Relaxed structures from a DFT study of an N dangling bond (backed by three Ga) near the interface of SiO2 on the polar faces of Al0.25Ga0.75N

They can include metastable forms and reference structures, such as a clean host or a free molecule. Learned potentials proposed many of the starting structures, and made any amorphous part.

A reaction's end (Al20Ga59H7N75O73Si33, charge +1), relaxed in r2SCAN:
267
Lattice="11.4786 0 0 -0.4415 11.4701 0 0.8757 -0.6175 24.9292" pbc="T T T"
N 2.309 8.833 0.423
N 8.524 7.204 0.499
N 4.62 11.059 0.579
N 9.422 4.17 0.688
N 0.179 6.443 0.705
N 5.427 7.941 0.689
N 1.898 0.425 0.846
N 6.292 4.974 0.796
N 3.315 5.716 0.755
N 10.765 9.582 0.828
N 7.778 10.352 0.812
N 10.385 1.136 0.914
N 7.238 1.926 0.855
N 4.165 2.711 0.916
N 1.056 3.394 0.853
Ga 10.329 7.728 1.244
Ga 4.089 9.304 1.237
Ga 3.756 0.866 1.314
Ga 8.094 5.441 1.318
Ga 1.931 7.034 1.281
Ga 7.233 8.541 1.319
Al 1.066 10.073 1.279
Ga 6.791 0.105 1.353
Ga 9.035 2.402 1.418
Ga 11.181 4.702 1.358
Al 5.024 6.208 1.435
Al 9.487 10.864 1.431
Al 0.605 1.659 1.459
Ga 5.932 3.209 1.474
Ga 2.803 3.968 1.458
N 10.296 7.736 3.212
N 4.119 9.238 3.222
N 1.119 9.996 3.19
N 6.785 0.106 3.292
N 3.743 0.872 3.273
N 0.64 1.652 3.317
N 8.993 2.418 3.35
N 11.19 4.699 3.293
N 8.064 5.468 3.271
N 5.022 6.238 3.308
N 1.989 7.025 3.26
N 7.174 8.502 3.256
N 9.454 10.805 3.299
N 5.928 3.229 3.386
N 2.827 4.005 3.374
Ga 1.965 0.341 3.885
Ga 10.34 1.131 3.94
Ga 9.418 4.218 3.949
Al 6.34 4.991 3.94
Al 3.273 5.76 3.931
Ga 0.18 6.493 3.891
Ga 8.538 7.248 3.914
Al 5.441 8.009 3.89
Al 2.393 8.773 3.893
Ga 10.798 9.518 3.87
Ga 7.674 10.294 3.927
Ga 4.586 11.038 3.926
Ga 7.224 1.893 3.969
Ga 4.147 2.667 3.956
Ga 1.047 3.44 3.963
N 1.956 0.353 5.822
N 6.343 4.986 5.825
N 3.247 5.769 5.822
N 5.432 8.043 5.789
N 2.42 8.752 5.812
N 10.792 9.527 5.811
N 10.335 1.123 5.867
N 7.206 1.853 5.899
N 4.135 2.662 5.886
N 1.011 3.454 5.886
N 9.461 4.225 5.884
N 0.202 6.464 5.856
N 8.542 7.264 5.857
N 7.638 10.325 5.875
N 4.614 11.022 5.883
Al 1.942 6.997 6.436
Al 6.78 0.102 6.492
Ga 3.715 0.854 6.49
Ga 0.633 1.632 6.487
Ga 8.997 2.407 6.47
Ga 5.916 3.199 6.504
Ga 2.798 3.97 6.47
Al 11.202 4.709 6.471
Ga 8.098 5.477 6.532
Ga 5.027 6.26 6.518
Ga 10.324 7.759 6.475
Ga 7.193 8.523 6.513
Al 4.155 9.27 6.464
Ga 1.073 10.046 6.468
Ga 9.449 10.793 6.461
N 11.201 4.68 8.349
N 1.944 6.972 8.33
N 6.776 0.118 8.384
N 3.688 0.897 8.438
N 0.667 1.587 8.424
N 8.993 2.393 8.384
N 2.827 3.929 8.399
N 10.298 7.783 8.417
N 4.194 9.244 8.372
N 1.084 10.107 8.428
N 9.457 10.777 8.392
N 5.882 3.237 8.45
N 8.053 5.455 8.477
N 5.076 6.257 8.505
N 7.151 8.492 8.471
Ga 2.396 8.769 8.931
Ga 10.327 1.111 8.989
Ga 7.224 1.918 9.037
Al 4.132 2.686 8.954
Ga 9.434 4.175 9.032
Ga 3.288 5.696 9.045
Ga 0.137 6.474 8.961
Ga 7.676 10.294 9.014
Ga 4.576 11.055 9.04
Al 1.975 0.38 9.066
Ga 1.048 3.401 9.052
Al 6.337 4.961 9.145
Ga 8.535 7.251 9.117
Ga 10.797 9.549 9.093
Al 5.437 8.019 9.161
N 4.1 2.737 10.786
N 10.317 1.126 10.889
N 9.448 4.11 10.94
N 0.17 6.496 10.884
N 2.377 8.694 10.862
N 7.711 10.298 10.927
N 2.01 0.399 11.012
N 7.268 1.922 10.985
N 1.007 3.317 10.993
N 3.217 5.73 11.027
N 4.546 11.031 11.023
N 6.33 4.938 11.101
N 8.555 7.249 11.054
N 5.358 8.085 11.15
N 10.846 9.586 11.089
Al 1.891 6.962 11.209
Ga 6.808 0.118 11.528
Ga 3.823 1.013 11.535
Ga 11.212 4.679 11.536
Al 0.567 1.547 11.577
Al 9.035 2.375 11.569
Ga 5.832 3.088 11.585
Ga 1.197 10.061 11.598
Ga 9.45 10.838 11.553
Ga 2.763 3.899 11.663
Ga 8.174 5.413 11.67
Ga 7.234 8.543 11.688
Al 3.959 9.344 11.661
Ga 4.99 6.22 11.807
Ga 10.347 7.748 11.76
O 5.063 1.95 13.029
O 2.662 9.762 13.108
O 11.727 0.961 13.194
H 2.814 3.787 13.18
O 6.954 -0.071 13.298
O 9.315 2.13 13.26
O 11.389 5.134 13.279
H 10.552 7.859 13.274
O 8.689 5.251 13.388
O 7.547 8.906 13.455
O 4.997 6.025 13.631
O 9.103 11.031 13.732
Si 10.305 1.079 13.966
Si 7.52 10.401 14.035
Si 10.079 5.228 14.2
Si 5.19 2.245 14.642
O 3.254 7.678 14.583
Si 2.994 9.263 14.669
O 6.365 3.388 14.766
O 4.398 10.009 14.889
Si 4.129 6.347 14.951
O 3.714 2.69 15.137
O 10.137 3.99 15.235
O 2.989 5.215 15.229
O 10.086 6.54 15.19
O 10.617 1.443 15.508
O 5.594 0.987 15.563
O 6.935 10.461 15.555
O 1.136 3.227 15.677
Si 2.673 3.732 15.802
O 1.873 9.521 15.809
Si 5.383 10.885 15.828
O 7.734 5.569 15.897
Si 11.053 2.942 16.018
Si 7.1 4.055 16.061
O 5.019 6.585 16.329
Si 8.927 6.649 16.292
O 8.601 8.244 16.522
O 10.889 9.63 16.637
O 8.109 2.988 16.741
O 5.896 4.262 17.135
Si 0.938 9.349 17.139
Si 9.44 9.371 17.344
O 4.912 10.503 17.319
O 2.959 3.768 17.372
O 10.603 3.047 17.586
O 8.581 10.724 17.632
Si 5.562 5.76 17.653
O 9.441 6.168 17.757
O 1.036 7.881 17.872
Si 9.044 2.95 18.075
O 1.411 10.468 18.234
O 6.888 6.266 18.496
Si 3.106 4.597 18.725
O 4.356 5.631 18.717
O 9.843 8.89 18.847
O 8.851 1.573 18.882
Si 8.397 5.76 18.926
Si 4.908 10.974 18.857
Si 8.439 0.024 18.954
O 4.434 0.845 19.015
O 1.795 5.511 18.972
O 8.546 4.147 19.069
O 6.86 -0.071 19.185
Si 1.345 7.039 19.246
Si 1.657 -0.414 19.741
O 3.376 3.406 19.78
O 4.425 9.695 19.754
O 2.041 1.152 19.88
Si 3.526 1.814 19.962
O 2.555 7.808 19.993
O 11.543 6.875 20.249
Si 9.919 9.821 20.18
O 11.171 10.829 20.193
O 8.87 6.458 20.308
O 8.627 10.774 20.271
Si 3.249 9.085 20.693
O 2.152 10.275 20.81
Si 10.162 7.11 21.039
O 9.997 8.698 21.322
O 4.273 1.785 21.4
O 5.682 -0.445 22.061
O 3.628 8.603 22.217
Si 5.154 1.003 22.445
O 10.125 6.469 22.571
H 7.312 1.27 22.728
O 6.536 1.796 22.989
O 6.139 8.57 23.119
O 1.547 7.297 23.246
O 8.852 4.115 23.331
O 11.532 4.247 23.28
O 10.182 1.907 23.4
O 5.373 3.952 23.421
O 2.791 4.644 23.368
O 7.432 6.195 23.436
O 8.134 -0.573 23.514
O 1.554 0.883 23.477
O 4.781 6.456 23.487
Si 2.682 8.38 23.53
Ga 5.955 10.284 23.55
O 8.678 8.328 23.564
O 2.023 9.877 23.642
O 10.295 10.367 23.565
O 4.138 0.689 23.707
Ga 1.232 5.55 23.685
Si 9.016 6.769 23.699
Si 10.254 3.457 23.806
Ga 7.123 4.176 23.789
Ga 11.292 0.588 23.869
Si 4.236 4.98 23.902
Si 6.157 7.208 23.86
Si 2.722 -0.044 24.022
Si 8.832 9.874 23.968
H 11.585 9.043 24.735
H 8.133 1.287 24.764
H 5.057 2.176 24.833
H 1.964 2.778 24.757

A reaction's end (Al20Ga59H7N75O73Si33, charge +1), relaxed in r2SCAN:
267
Lattice="11.4786 0 0 -0.4415 11.4701 0 0.8757 -0.6175 24.9292" pbc="T T T"
N 2.283 8.84 0.434
N 8.484 7.165 0.479
N 4.612 11.046 0.576
N 9.392 4.147 0.672
N 6.234 4.889 0.736
N 3.284 5.717 0.708
N 0.145 6.444 0.683
N 5.41 7.923 0.673
N 7.75 10.359 0.743
N 1.875 0.417 0.841
N 7.211 1.892 0.843
N 1.025 3.393 0.834
N 10.726 9.567 0.818
N 10.37 1.129 0.895
N 4.12 2.691 0.927
Ga 10.283 7.707 1.228
Ga 4.072 9.27 1.232
Ga 3.722 0.853 1.315
Ga 11.145 4.697 1.333
Ga 8.024 5.398 1.262
Ga 1.903 7.023 1.263
Ga 7.208 8.509 1.282
Al 1.032 10.068 1.274
Ga 6.771 0.092 1.367
Al 0.589 1.657 1.449
Ga 9.005 2.388 1.397
Ga 2.775 3.975 1.422
Al 5.008 6.163 1.376
Al 9.468 10.863 1.42
Ga 5.894 3.168 1.492
N 8.027 5.448 3.236
N 1.963 7.014 3.243
N 10.266 7.723 3.198
N 7.154 8.494 3.225
N 4.096 9.225 3.211
N 1.089 9.986 3.183
N 6.765 0.085 3.288
N 3.72 0.852 3.271
N 0.617 1.643 3.307
N 8.966 2.402 3.332
N 2.801 3.997 3.349
N 11.162 4.69 3.273
N 5 6.218 3.269
N 9.424 10.795 3.281
N 5.901 3.204 3.397
Ga 1.938 0.328 3.878
Ga 10.316 1.123 3.928
Ga 4.114 2.656 3.947
Ga 1.023 3.436 3.944
Ga 9.387 4.209 3.924
Al 6.312 4.975 3.922
Al 3.254 5.749 3.906
Ga 0.154 6.482 3.874
Ga 8.508 7.224 3.886
Al 5.42 7.987 3.861
Al 2.367 8.76 3.879
Ga 10.77 9.503 3.857
Ga 7.653 10.272 3.922
Ga 4.561 11.02 3.923
Ga 7.203 1.878 3.968
N 1.934 0.342 5.815
N 6.32 4.974 5.811
N 3.227 5.759 5.804
N 0.18 6.454 5.841
N 8.517 7.25 5.835
N 5.412 8.03 5.768
N 2.399 8.742 5.799
N 10.768 9.517 5.799
N 10.314 1.113 5.854
N 7.186 1.839 5.895
N 4.11 2.651 5.878
N 0.99 3.446 5.87
N 9.437 4.215 5.864
N 7.617 10.311 5.865
N 4.594 11.01 5.877
Al 1.922 6.986 6.421
Al 6.761 0.089 6.487
Ga 3.694 0.843 6.482
Ga 0.612 1.625 6.473
Ga 8.977 2.399 6.459
Ga 5.893 3.189 6.493
Ga 2.776 3.962 6.458
Al 11.179 4.699 6.454
Ga 8.075 5.465 6.516
Ga 5.006 6.249 6.504
Ga 10.298 7.746 6.457
Ga 7.171 8.507 6.5
Al 4.136 9.255 6.452
Ga 1.051 10.033 6.456
Ga 9.427 10.783 6.452
N 11.182 4.671 8.335
N 1.928 6.964 8.319
N 6.759 0.109 8.378
N 3.672 0.888 8.431
N 0.649 1.579 8.412
N 8.976 2.386 8.374
N 5.864 3.228 8.442
N 2.811 3.921 8.389
N 10.277 7.774 8.401
N 4.176 9.233 8.363
N 1.066 10.096 8.418
N 9.438 10.77 8.382
N 8.035 5.446 8.465
N 5.059 6.248 8.495
N 7.133 8.483 8.46
Al 4.116 2.678 8.948
Ga 0.119 6.467 8.946
Ga 2.379 8.76 8.924
Al 1.957 0.372 9.05
Ga 10.309 1.105 8.979
Ga 7.208 1.91 9.03
Ga 1.031 3.395 9.039
Ga 9.417 4.168 9.022
Ga 3.271 5.688 9.037
Ga 7.658 10.284 9.007
Ga 4.56 11.044 9.033
Al 6.32 4.953 9.137
Ga 8.516 7.242 9.107
Ga 10.777 9.539 9.078
Al 5.421 8.01 9.155
N 4.088 2.729 10.783
N 10.304 1.121 10.881
N 9.435 4.105 10.931
N 0.155 6.491 10.868
N 2.362 8.69 10.862
N 7.696 10.292 10.922
N 1.994 0.392 10.999
N 7.257 1.916 10.978
N 0.996 3.312 10.981
N 3.204 5.724 11.022
N 8.539 7.243 11.046
N 4.535 11.025 11.018
N 6.319 4.933 11.097
N 5.345 8.08 11.146
N 10.828 9.58 11.075
Al 1.875 6.955 11.203
Ga 6.795 0.114 11.528
Ga 3.808 1.003 11.516
Ga 11.2 4.673 11.524
Ga 9.435 10.834 11.545
Al 0.554 1.544 11.563
Al 9.024 2.371 11.562
Ga 5.822 3.083 11.585
Ga 1.177 10.055 11.571
Ga 2.75 3.893 11.661
Ga 8.164 5.408 11.669
Ga 10.332 7.742 11.746
Ga 7.221 8.54 11.689
Al 3.947 9.339 11.669
Ga 4.978 6.215 11.803
O 5.079 1.972 13.037
O 2.707 9.751 13.12
O 11.724 0.962 13.182
H 2.8 3.783 13.18
O 6.947 -0.076 13.298
O 9.314 2.135 13.255
O 11.399 5.132 13.264
H 10.543 7.857 13.259
O 8.703 5.254 13.383
O 7.542 8.908 13.457
O 4.992 6.027 13.628
O 9.101 11.036 13.727
Si 10.306 1.085 13.96
Si 7.519 10.404 14.039
Si 10.094 5.231 14.193
Si 5.218 2.262 14.65
O 3.274 7.685 14.623
Si 3.027 9.272 14.691
O 6.4 3.399 14.776
O 4.426 10.014 14.942
Si 4.149 6.351 14.965
O 3.746 2.707 15.155
O 10.164 3.998 15.234
O 10.111 6.549 15.177
O 3.012 5.222 15.262
O 10.631 1.452 15.499
O 5.622 1.004 15.57
O 6.96 10.479 15.569
O 1.165 3.228 15.692
Si 2.701 3.737 15.832
O 1.906 9.548 15.828
O 7.773 5.575 15.905
Si 5.41 10.907 15.863
Si 11.078 2.946 16.017
Si 7.137 4.06 16.072
O 5.063 6.588 16.327
Si 8.965 6.661 16.293
O 8.652 8.262 16.532
O 10.936 9.658 16.68
O 8.141 2.99 16.759
O 5.934 4.268 17.147
Si 0.993 9.398 17.173
O 2.984 3.764 17.405
Si 9.483 9.384 17.368
O 4.952 10.56 17.369
O 10.636 3.048 17.587
Si 5.604 5.769 17.656
O 8.622 10.735 17.678
O 9.487 6.179 17.753
O 1.109 7.947 17.936
Si 9.082 2.961 18.09
O 1.468 10.544 18.245
O 6.932 6.282 18.491
Si 3.152 4.609 18.748
O 4.4 5.646 18.719
Si 5.397 -0.452 18.913
O 8.901 1.589 18.916
Si 8.44 5.779 18.924
O 9.872 8.901 18.874
Si 8.489 0.041 18.997
O 1.848 5.54 18.983
O 4.505 0.896 19.097
O 8.592 4.166 19.077
O 6.918 -0.067 19.238
Si 1.41 7.063 19.287
Si 1.704 -0.363 19.763
O 3.427 3.443 19.826
O 4.461 9.746 19.815
O 2.123 1.184 19.976
Si 3.608 1.861 20.064
O 2.625 7.804 20.062
Si 9.98 9.834 20.199
O 11.201 10.88 20.174
O 8.912 6.5 20.293
O 11.596 6.88 20.271
O 8.674 10.788 20.336
Si 3.279 9.118 20.732
O 2.147 10.27 20.829
Si 10.207 7.112 21.049
O 10.081 8.709 21.336
O 4.383 1.871 21.486
O 5.909 -0.25 22.079
O 3.671 8.719 22.28
H 8.298 -0.316 22.442
Si 5.297 1.156 22.573
O 10.134 6.424 22.554
O 5.334 4.149 23.242
O 1.56 7.306 23.211
O 6.218 8.622 23.159
O 6.499 1.932 23.348
O 11.498 4.235 23.277
O 2.748 4.699 23.327
O 10.161 1.899 23.369
O 8.791 4.129 23.373
O 7.4 6.234 23.382
O 7.761 10.819 23.354
O 1.58 0.9 23.465
O 4.69 6.595 23.509
O 8.781 8.283 23.53
Si 2.679 8.386 23.549
O 10.328 10.4 23.508
Ga 5.825 10.295 23.571
O 4.177 0.568 23.688
Ga 7.022 3.739 23.722
Ga 1.182 5.565 23.658
Si 8.973 6.681 23.659
O 1.956 9.858 23.669
Si 10.207 3.453 23.788
Si 4.196 5.066 23.837
Si 6.154 7.21 23.831
Ga 11.316 0.624 23.862
Si 8.931 9.794 23.943
Si 2.724 -0.063 24.011
H 8.031 1.297 24.75
H 1.932 2.774 24.738
H 11.581 9.024 24.725
H 5.081 2.127 24.844

A reaction's end (Al20Ga59H7N75O73Si33, charge +1), relaxed in r2SCAN:
267
Lattice="11.4786 0 0 -0.4415 11.4701 0 0.8757 -0.6175 24.9292" pbc="T T T"
N 8.501 7.148 0.492
N 2.306 8.813 0.452
N 4.626 11.034 0.597
N 9.413 4.131 0.694
N 3.299 5.696 0.737
N 0.167 6.423 0.711
N 5.429 7.905 0.693
N 6.248 4.867 0.759
N 1.886 0.386 0.875
N 10.384 1.105 0.936
N 1.04 3.37 0.854
N 10.763 9.536 0.852
N 7.799 10.289 0.861
N 4.135 2.671 0.964
N 7.233 1.873 1.088
Ga 10.298 7.686 1.235
Ga 4.099 9.269 1.22
Ga 6.802 0.05 1.316
Ga 3.749 0.822 1.311
Ga 11.166 4.678 1.342
Ga 8.039 5.382 1.256
Ga 1.924 7.011 1.275
Ga 7.227 8.481 1.311
Al 1.061 10.037 1.286
Ga 9.033 2.368 1.388
Ga 2.79 3.953 1.433
Al 5.025 6.152 1.385
Al 9.499 10.826 1.441
Al 0.606 1.632 1.459
Ga 5.905 3.151 1.511
N 8.043 5.431 3.25
N 10.283 7.701 3.218
N 4.113 9.206 3.227
N 1.111 9.963 3.206
N 6.783 0.064 3.319
N 3.732 0.836 3.291
N 0.635 1.625 3.326
N 11.178 4.672 3.291
N 5.014 6.203 3.286
N 1.98 6.995 3.264
N 7.168 8.462 3.264
N 9.457 10.773 3.318
N 8.989 2.383 3.371
N 5.907 3.196 3.445
N 2.811 3.979 3.368
Ga 1.957 0.305 3.881
Ga 10.345 1.093 3.932
Ga 9.403 4.203 3.925
Al 6.327 4.972 3.93
Al 3.269 5.731 3.914
Ga 0.174 6.465 3.879
Ga 8.526 7.205 3.898
Al 5.431 7.972 3.872
Al 2.39 8.741 3.889
Ga 10.797 9.476 3.867
Ga 7.678 10.244 3.915
Ga 4.572 10.998 3.919
Ga 7.213 1.854 3.965
Ga 4.115 2.634 3.953
Ga 1.037 3.417 3.952
N 1.946 0.325 5.829
N 6.334 4.959 5.827
N 3.241 5.742 5.818
N 5.423 8.012 5.786
N 2.413 8.724 5.817
N 10.785 9.497 5.817
N 10.326 1.097 5.871
N 7.201 1.824 5.908
N 4.123 2.634 5.894
N 1.004 3.428 5.884
N 9.45 4.195 5.877
N 0.195 6.437 5.856
N 8.534 7.23 5.854
N 7.633 10.293 5.877
N 4.608 10.993 5.889
Al 1.937 6.97 6.427
Al 6.773 0.071 6.487
Ga 3.708 0.824 6.485
Ga 0.63 1.609 6.478
Ga 8.989 2.382 6.464
Ga 5.906 3.172 6.496
Ga 2.79 3.947 6.462
Al 11.196 4.684 6.456
Ga 8.089 5.449 6.522
Ga 5.016 6.234 6.512
Ga 10.314 7.728 6.465
Ga 7.182 8.487 6.502
Al 4.149 9.238 6.46
Ga 1.067 10.015 6.464
Ga 9.442 10.761 6.452
N 11.193 4.655 8.343
N 1.94 6.947 8.33
N 6.772 0.092 8.385
N 3.684 0.872 8.44
N 0.659 1.562 8.423
N 8.987 2.369 8.383
N 5.876 3.212 8.45
N 2.821 3.904 8.398
N 10.288 7.759 8.415
N 4.188 9.218 8.374
N 1.078 10.08 8.431
N 9.45 10.753 8.392
N 8.047 5.43 8.475
N 5.07 6.232 8.507
N 7.145 8.467 8.469
Al 4.128 2.661 8.949
Ga 0.132 6.452 8.945
Ga 2.391 8.745 8.932
Ga 10.32 1.087 8.984
Ga 7.217 1.893 9.034
Ga 1.043 3.377 9.039
Ga 9.427 4.152 9.025
Ga 3.283 5.672 9.041
Ga 7.669 10.268 9.013
Ga 4.571 11.028 9.039
Al 1.97 0.353 9.059
Al 6.329 4.936 9.141
Ga 8.527 7.227 9.107
Ga 10.793 9.524 9.086
Al 5.431 7.995 9.161
N 4.097 2.715 10.788
N 10.312 1.103 10.886
N 9.445 4.089 10.934
N 0.163 6.479 10.871
N 2.373 8.673 10.869
N 7.707 10.276 10.929
N 2.006 0.377 11.007
N 7.267 1.901 10.982
N 1.002 3.296 10.987
N 3.212 5.706 11.029
N 4.545 11.01 11.026
N 6.328 4.917 11.101
N 8.545 7.23 11.052
N 10.841 9.567 11.094
Al 1.887 6.941 11.206
N 5.354 8.065 11.153
Ga 6.805 0.099 11.534
Ga 3.82 0.989 11.529
Ga 11.21 4.659 11.524
Al 0.564 1.523 11.568
Al 9.032 2.353 11.567
Ga 5.833 3.068 11.591
Ga 1.199 10.043 11.602
Ga 9.442 10.819 11.566
Ga 2.761 3.878 11.655
Ga 8.168 5.39 11.668
Ga 10.34 7.726 11.733
Ga 7.225 8.527 11.698
Al 3.955 9.324 11.672
Ga 4.987 6.2 11.811
O 5.084 1.956 13.035
O 2.68 9.755 13.115
O 11.728 0.928 13.181
H 2.79 3.755 13.178
O 6.962 -0.078 13.302
O 9.331 2.12 13.257
O 11.412 5.134 13.258
H 10.523 7.836 13.26
O 8.718 5.228 13.377
O 7.544 8.899 13.463
O 5.009 6.006 13.631
O 9.103 11.021 13.74
Si 10.315 1.066 13.968
Si 7.515 10.394 14.056
Si 10.11 5.222 14.192
Si 5.228 2.261 14.648
O 3.299 7.688 14.583
Si 3.023 9.27 14.686
O 6.412 3.397 14.754
O 4.414 10.036 14.908
Si 4.156 6.349 14.959
O 3.757 2.718 15.14
O 10.187 3.993 15.228
O 3.007 5.226 15.243
O 10.115 6.55 15.156
O 10.65 1.444 15.499
O 5.629 1.007 15.571
O 6.936 10.462 15.575
O 1.181 3.22 15.677
Si 2.711 3.742 15.827
O 1.915 9.523 15.832
O 7.779 5.583 15.875
Si 5.388 10.905 15.867
Si 11.098 2.938 16.015
Si 7.146 4.066 16.052
O 5.056 6.586 16.326
Si 8.966 6.669 16.278
O 8.661 8.267 16.505
O 8.161 3.002 16.728
O 10.95 9.644 16.652
O 5.94 4.269 17.122
Si 0.994 9.375 17.178
O 2.994 3.774 17.396
Si 9.498 9.386 17.352
O 4.889 10.555 17.354
O 10.653 3.043 17.578
O 8.644 10.742 17.628
Si 5.606 5.763 17.653
O 9.492 6.184 17.731
O 1.094 7.914 17.919
Si 9.093 2.956 18.067
O 1.465 10.516 18.251
O 6.942 6.276 18.47
O 4.409 5.632 18.721
Si 3.155 4.6 18.754
O 8.891 1.585 18.876
Si 8.452 5.779 18.91
O 9.892 8.897 18.851
Si 4.949 10.999 18.91
Si 8.495 0.031 18.958
O 8.616 4.167 19.046
O 1.849 5.526 18.989
O 4.511 0.88 19.128
O 6.921 -0.088 19.159
Si 1.399 7.05 19.286
Si 1.708 -0.382 19.772
O 3.431 3.425 19.819
O 4.473 9.714 19.8
O 2.114 1.172 19.963
O 2.616 7.806 20.032
Si 3.6 1.843 20.083
Si 9.971 9.827 20.189
O 11.214 10.851 20.192
O 8.916 6.49 20.28
O 11.59 6.874 20.276
O 8.679 10.777 20.271
Si 3.289 9.1 20.728
H 7.02 3.639 20.804
O 2.175 10.27 20.831
H 6.338 3.824 21.042
Si 10.198 7.112 21.055
O 10.055 8.705 21.331
O 4.334 1.869 21.523
O 5.822 -0.27 22.079
O 3.661 8.655 22.256
Si 5.249 1.127 22.601
O 10.112 6.438 22.563
O 1.569 7.286 23.241
O 6.16 8.62 23.175
O 5.359 4.144 23.273
O 11.49 4.255 23.293
O 6.428 1.906 23.413
O 10.216 1.89 23.385
O 8.793 4.084 23.397
O 2.763 4.671 23.36
O 7.409 6.229 23.401
O 1.562 0.858 23.51
O 4.695 6.575 23.54
Ga 6.036 10.362 23.527
O 8.217 -0.571 23.629
O 8.742 8.306 23.578
Si 2.708 8.358 23.551
O 10.355 10.319 23.633
O 4.146 0.597 23.744
Ga 7.041 3.669 23.727
Ga 1.201 5.55 23.679
Si 8.966 6.718 23.675
O 1.993 9.831 23.686
Si 10.222 3.433 23.799
Si 6.161 7.212 23.841
Ga 11.293 0.565 23.871
Si 4.211 5.048 23.866
Si 2.723 -0.09 24.04
Si 8.881 9.83 24.015
H 1.947 2.743 24.757
H 11.587 9.012 24.76
H 5.123 2.098 24.88
